Relaxed surfaces of CaAuCu4 (P-6m2)

Miller indices refer to the conventional cell with roughly a = 5.1 Å, c = 4.2 Å. A slab's termination, or an adsorbate's site, needn't be the most stable one. Unless it was free, the lattice is the bulk crystal's, which may come from another functional.

A (10-10) slab (4 Au, 4 Ca and 16 Cu atoms), relaxed in r2SCAN with the first 12 atoms held:
24
Lattice="4.1582 0 0 0 5.1501 0 0 0 31.3737" pbc="T T F"
Au 0 0 11.97
Cu 2.079 1.335 12.741
Cu 2.079 3.815 12.741
Cu 0 2.575 13.457
Ca 0 0 14.943
Cu 2.079 2.575 14.889
Au 0 2.575 16.43
Cu 2.079 1.24 17.201
Cu 2.079 3.91 17.201
Cu 0 0 17.917
Cu 2.079 0 19.349
Ca 0 2.575 19.404
Au 0 2.575 7.669
Cu 2.079 1.26 8.347
Cu 2.079 3.89 8.347
Cu 0 0 8.85
Cu 2.079 0 10.436
Ca 0 2.575 10.481
Au 0 0 20.89
Cu 2.079 1.31 21.679
Cu 2.079 3.84 21.679
Cu 0 2.575 22.392
Cu 2.079 2.575 23.717
Ca 0 0 23.873

A (10-10) slab (4 Au, 4 Ca and 16 Cu atoms), relaxed in r2SCAN with the first 12 atoms held:
24
Lattice="4.1582 0 0 0 5.1501 0 0 0 31.4282" pbc="T T F"
Ca 0 0 12.025
Cu 2.079 2.575 11.97
Au 0 2.575 13.511
Cu 2.079 1.24 14.282
Cu 2.079 3.91 14.282
Cu 0 0 14.998
Cu 2.079 0 16.43
Ca 0 2.575 16.485
Au 0 0 17.971
Cu 2.079 1.335 18.742
Cu 2.079 3.815 18.742
Cu 0 2.575 19.458
Ca 0 2.575 7.539
Cu 2.079 0 7.643
Au 0 0 9.046
Cu 2.079 1.353 9.807
Cu 2.079 3.797 9.807
Cu 0 2.575 10.522
Ca 0 0 20.932
Cu 2.079 2.575 20.902
Au 0 2.575 22.588
Cu 2.079 1.199 23.073
Cu 2.079 3.951 23.073
Cu 0 0 23.659

A (11-21) slab (10 Au, 10 Ca and 40 Cu atoms), relaxed in r2SCAN with the first 14 atoms held:
60
Lattice="6.6192 0 0 -1.2173 13.1823 0 0 0 25.9662" pbc="T T F"
Cu 4.883 1.509 11.888
Cu 4.275 8.1 11.888
Cu 2.953 0.362 12.943
Cu 2.345 6.953 12.943
Au 0.609 1.457 12.983
Ca 2.612 3.654 12.983
Cu 5.922 3.691 13.023
Cu 4.616 5.851 12.983
Au 0 8.048 12.983
Ca 2.004 10.245 12.983
Cu 5.313 10.282 13.023
Cu 4.007 12.442 12.983
Cu 0.268 5.718 14.078
Cu -0.341 12.309 14.078
Cu -1.031 12.983 7.878
Ca 4.666 1.816 8.508
Au 1.856 6.236 8.583
Ca 4.087 8.339 8.586
Au 1.359 12.857 8.597
Cu 1.193 1.875 8.726
Cu -0.001 4.146 8.716
Cu 4.299 5.178 8.696
Cu -0.6 10.683 8.687
Cu 3.719 11.805 8.687
Cu 0.682 8.491 8.76
Cu 2.271 3.904 9.66
Cu 1.671 10.522 9.688
Cu 2.65 1.678 10.776
Cu 0.356 2.793 10.795
Au 4.597 3.803 10.788
Ca -0.012 6.067 10.818
Cu 3.301 6.088 10.813
Cu 2.043 8.274 10.799
Cu -0.265 9.371 10.785
Au 3.988 10.395 10.789
Ca -0.628 12.664 10.787
Cu 2.685 12.666 10.843
Ca 5.243 1.259 15.137
Cu 4.964 4.53 15.136
Cu 4.362 11.178 15.144
Cu 1.952 1.318 15.173
Cu 0.644 3.505 15.158
Au 2.586 5.648 15.182
Cu 1.353 7.917 15.173
Ca 4.654 7.86 15.177
Cu 0.036 10.11 15.2
Au 1.962 12.23 15.178
Cu 2.921 3.348 16.27
Cu 2.287 9.929 16.314
Cu 1.002 2.178 17.207
Cu 0.352 8.665 17.234
Cu 3.315 1.122 17.26
Cu 4.032 5.455 17.283
Cu 2.688 7.667 17.264
Cu 3.351 12.123 17.27
Au 5.258 3.086 17.375
Ca 0.56 5.484 17.435
Au 4.66 9.879 17.39
Ca -0.072 12.203 17.398
Cu 5 7.473 18.06

A (11-20) slab (5 Au, 5 Ca and 20 Cu atoms), relaxed in r2SCAN:
30
Lattice="4.1582 0 0 0 8.9202 0 0 0 27.8007" pbc="T T F"
Cu 2.079 6.684 7.69
Ca 0 4.491 8.669
Cu 0 7.499 8.733
Au 0 1.414 8.831
Cu 2.079 8.863 8.845
Cu 2.079 2.283 10.047
Cu 2.079 6.702 10.029
Ca 0 0.002 11.346
Cu 0 3 11.281
Cu 2.079 4.407 11.293
Au 0 5.926 11.333
Cu 2.079 2.255 12.54
Cu 2.079 6.719 12.656
Au 0 1.501 13.9
Ca 0 4.444 13.9
Cu 0 7.414 13.9
Cu 2.079 8.872 13.9
Cu 2.079 6.719 15.145
Cu 2.079 2.255 15.26
Ca 0 0.002 16.455
Cu 0 3 16.519
Cu 2.079 4.407 16.508
Au 0 5.926 16.468
Cu 2.079 2.283 17.753
Cu 2.079 6.702 17.771
Au 0 1.414 18.97
Cu 2.079 8.863 18.956
Ca 0 4.491 19.131
Cu 0 7.499 19.068
Cu 2.079 6.684 20.111

A (10-11) slab (5 Au, 5 Ca and 20 Cu atoms), relaxed in r2SCAN with the first 11 atoms held:
30
Lattice="5.1501 0 0 2.575 6.0978 0 0 0 29.2132" pbc="T T F"
Cu 2.575 4.293 12.035
Cu 5.15 0.661 12.579
Cu 1.24 2.602 13.611
Cu 3.91 2.602 13.611
Ca 5.15 5.671 13.593
Au 2.575 4.584 14.607
Cu 5.15 1.031 15.076
Cu 5.15 3.496 15.62
Ca 2.575 2.409 16.634
Cu 3.91 5.438 16.653
Cu 6.39 5.438 16.653
Ca 5.15 0.147 7.592
Cu 1.28 2.929 7.719
Cu 3.87 2.929 7.719
Au 5.15 4.978 8.464
Cu 2.575 1.383 9.015
Cu 2.575 3.93 9.556
Ca 5.15 2.845 10.551
Cu 3.814 5.869 10.555
Cu 6.486 5.869 10.555
Au 2.575 1.747 11.573
Au 5.15 1.322 17.655
Cu 5.15 3.877 18.158
Cu 2.575 0.263 18.595
Cu 1.318 2.211 19.663
Cu 3.832 2.211 19.663
Ca 2.575 5.289 19.756
Au 5.15 4.115 20.883
Cu 2.575 0.573 20.994
Cu 2.575 3.02 21.528

A (20-21) slab (6 Au, 6 Ca and 24 Cu atoms), relaxed in r2SCAN with the first 14 atoms held:
36
Lattice="5.1501 0 0 2.575 9.4368 0 0 0 26.1564" pbc="T T F"
Au 2.575 2.962 10.785
Ca 5.15 7.329 11.441
Cu 5.15 2.259 12.096
Cu 1.24 4.43 12.447
Cu 3.91 4.43 12.447
Cu 2.575 9.187 12.375
Au 2.575 6.626 12.751
Ca 2.575 1.556 13.406
Cu 5.15 5.924 14.061
Cu 5.15 3.414 14.34
Cu 3.91 8.094 14.412
Cu 6.39 8.094 14.412
Au 5.15 0.854 14.716
Ca 2.575 5.221 15.371
Ca 5.147 0.147 7.633
Cu 2.575 4.315 8.321
Cu 2.573 1.822 8.522
Cu 3.853 6.465 8.613
Cu 6.446 6.466 8.615
Au 5.146 8.67 8.745
Ca 5.15 3.745 9.447
Cu 2.576 8.031 10.125
Cu 1.23 0.761 10.451
Cu 3.918 0.758 10.451
Cu 2.577 5.523 10.451
Cu 2.575 0.16 15.975
Cu 1.341 2.343 16.314
Cu 3.809 2.342 16.315
Cu 5.149 7.048 16.277
Au 5.149 4.444 16.812
Ca 2.574 8.94 17.418
Cu 2.576 3.898 17.851
Cu 2.575 1.354 18.131
Cu 3.774 6.106 18.153
Cu 6.526 6.107 18.152
Au 5.148 8.296 18.563

A (0001) slab (4 Au, 4 Ca and 16 Cu atoms), relaxed in r2SCAN with the first 12 atoms held:
24
Lattice="5.1501 0 0 -2.575 4.4601 0 0 0 29.5736" pbc="T T F"
Ca 0 0 11.668
Cu 2.575 1.487 11.668
Au 0 2.973 11.668
Cu 2.575 0.055 13.747
Cu 1.335 2.203 13.747
Cu 3.815 2.203 13.747
Ca 0 0 15.826
Cu 2.575 1.487 15.826
Au 0 2.973 15.826
Cu 2.575 0.055 17.905
Cu 1.335 2.203 17.905
Cu 3.815 2.203 17.905
Ca 0 0 7.509
Au 0 2.973 7.454
Cu 2.575 1.487 7.614
Cu 2.575 0.044 9.592
Cu 1.325 2.208 9.592
Cu 3.825 2.208 9.592
Cu 2.575 1.487 19.971
Au 0 2.973 19.97
Ca 0 0 20.101
Cu 2.575 0.046 22.004
Cu 1.328 2.207 22.004
Cu 3.823 2.207 22.004

A (30-31) slab (8 Au, 8 Ca and 32 Cu atoms), relaxed in r2SCAN with the first 18 atoms held:
48
Lattice="5.1501 0 0 2.575 13.2478 0 0 0 25.468" pbc="T T F"
Cu 2.575 9.807 10.958
Cu 5.15 2.914 11.71
Cu 1.24 5.113 11.735
Cu 3.91 5.113 11.735
Au 2.575 7.33 11.71
Ca 5.15 11.746 11.71
Cu 5.15 0.475 12.358
Ca 2.575 2.414 13.11
Cu 5.15 6.83 13.11
Cu 3.91 9.029 13.135
Cu 6.39 9.029 13.135
Au 2.575 11.246 13.11
Cu 5.15 4.39 13.758
Au 5.15 1.913 14.51
Ca 2.575 6.329 14.51
Cu 5.15 10.745 14.51
Cu 3.91 12.944 14.535
Cu 6.39 12.944 14.535
Ca 5.149 0.07 7.588
Cu 2.573 4.39 7.701
Cu 1.269 6.508 7.682
Cu 3.881 6.507 7.68
Au 5.151 8.738 7.656
Cu 2.572 1.975 8.254
Cu 2.575 8.383 8.743
Ca 5.148 3.958 8.875
Au 5.149 12.719 8.854
Cu 3.831 10.532 8.958
Cu 6.468 10.532 8.96
Cu 2.576 5.906 9.613
Cu 1.222 1.189 10.308
Cu 3.926 1.189 10.308
Ca 5.15 7.813 10.306
Cu 2.576 12.238 10.301
Au 2.573 3.406 10.359
Cu 5.15 8.27 15.143
Cu 2.575 1.386 15.914
Cu 1.337 3.611 15.871
Cu 3.815 3.609 15.873
Ca 2.578 10.214 15.948
Au 5.15 5.763 16.064
Cu 5.151 12.261 16.52
Cu 3.776 7.612 17.135
Cu 6.527 7.611 17.134
Cu 2.578 5.386 17.155
Au 5.155 9.84 17.248
Ca 5.15 0.954 17.313
Cu 2.575 2.897 17.771

A (21-30) slab (7 Au, 7 Ca and 28 Cu atoms), relaxed in r2SCAN with the first 17 atoms held:
42
Lattice="4.1582 0 0 0 13.6258 0 0 0 27.5704" pbc="T T F"
Cu 2.079 3.424 11.632
Cu 2.079 10.166 11.693
Cu 0 8.759 11.964
Ca 0 5.84 12.526
Cu 2.079 12.688 12.567
Au 0 2.92 13.088
Cu 2.079 8.291 13.317
Cu 2.079 1.406 13.379
Cu 0 0 13.65
Ca 0 10.706 14.212
Cu 2.079 3.929 14.253
Au 0 7.786 14.774
Cu 2.079 13.157 15.003
Cu 2.079 6.273 15.065
Cu 0 4.866 15.336
Ca 0 1.947 15.898
Cu 2.079 8.795 15.939
Cu 2.079 11.73 7.698
Au 0 1.902 8.208
Cu 2.079 0.458 8.451
Cu 0 12.715 8.579
Ca 0 9.759 9.079
Cu 2.079 2.943 9.245
Au 0 6.775 9.814
Cu 2.079 12.168 9.996
Cu 0 3.956 10.138
Cu 2.079 5.315 10.084
Ca 0 0.988 10.871
Cu 2.079 7.841 10.855
Au 0 11.662 11.41
Au 0 12.647 16.438
Cu 2.079 4.435 16.709
Cu 2.079 11.171 16.754
Cu 0 9.75 17.029
Cu 2.079 0.029 17.576
Ca 0 6.843 17.643
Au 0 3.807 18.083
Cu 2.079 9.32 18.276
Cu 2.079 2.357 18.369
Cu 0 1.033 18.724
Ca 0 11.696 19.267
Cu 2.079 0.39 19.887

A (21-31) slab (7 Au, 7 Ca and 28 Cu atoms), relaxed in r2SCAN with the first 14 atoms held:
42
Lattice="6.6192 0 0 3.2208 9.2364 0 0 0 25.4446" pbc="T T F"
Cu 4.883 2.477 10.933
Cu 2.612 1.397 11.155
Cu 4.527 8.526 11.628
Cu 2.953 3.842 11.686
Ca 7.836 8.499 11.676
Au 3.221 6.365 12.197
Cu 7.495 5.31 12.495
Cu 5.224 4.23 12.718
Cu 3.918 2.122 13.191
Ca 7.228 2.096 13.238
Cu 5.565 6.675 13.248
Au 5.833 9.198 13.759
Cu 3.488 8.143 14.058
Cu 7.836 7.063 14.28
Au 5.14 6.85 7.715
Cu 2.763 6.016 7.924
Cu 7.11 5.009 8.165
Ca 2.685 2.907 8.51
Cu 5.873 2.896 8.648
Cu 7.488 7.401 8.666
Au 4.646 0.655 9.057
Cu 5.535 8.829 9.394
Cu 3.208 7.887 9.47
Cu 0.382 1.008 10.092
Cu 8.522 5.704 10.114
Ca 5.2 5.649 10.206
Au 7.274 3.504 10.645
Ca 3.243 4.964 14.807
Cu 6.54 4.971 14.751
Cu 4.938 0.243 14.857
Au 5.246 2.779 15.287
Cu 2.899 1.756 15.57
Cu 0.607 0.665 15.829
Cu 9.201 7.793 16.319
Cu 7.553 3.129 16.371
Ca 5.769 7.768 16.492
Au 7.864 5.65 16.902
Cu 5.502 4.615 17.048
Cu 3.227 3.538 17.313
Cu 3.63 5.957 17.588
Cu 1.998 1.412 17.709
Ca 5.249 1.31 17.832

A (11-22) slab (7 Au, 7 Ca and 28 Cu atoms), relaxed in r2SCAN:
42
Lattice="6.6192 0 0 0 8.9202 0 0 0 26.2841" pbc="T T F"
Cu 0.279 6.787 7.743
Au 2.545 5.744 8.252
Ca 2.752 8.822 8.308
Cu 2.641 3.048 8.484
Cu 5.783 8.845 8.512
Cu 4.873 6.691 9.107
Cu 4.827 2.11 9.224
Au 0.679 1.558 9.716
Cu 3.984 4.407 9.943
Ca 0.514 4.494 9.892
Cu 0.601 7.467 9.964
Cu 2.933 2.27 10.737
Cu 2.876 6.733 10.719
Ca 5.262 0.055 11.501
Cu 1.907 8.899 11.484
Cu 5.219 2.985 11.571
Au 5.2 5.992 11.567
Cu 0.869 2.255 12.32
Cu 0.951 6.747 12.289
Au 3.221 1.451 13.142
Cu 6.53 4.417 13.142
Ca 3.221 4.457 13.142
Cu 3.221 7.477 13.142
Cu 5.573 2.255 13.964
Cu 5.491 6.747 13.995
Cu 1.223 2.985 14.713
Au 1.242 5.992 14.717
Ca 1.18 0.055 14.783
Cu 4.534 8.899 14.8
Cu 3.509 2.27 15.548
Cu 3.565 6.733 15.565
Cu 2.458 4.407 16.341
Cu 5.84 7.467 16.32
Ca 5.928 4.494 16.392
Au 5.763 1.558 16.568
Cu 1.615 2.11 17.06
Cu 1.569 6.691 17.177
Cu 3.8 3.048 17.8
Cu 0.658 8.845 17.772
Au 3.897 5.744 18.032
Ca 3.689 8.822 17.976
Cu 6.163 6.787 18.541
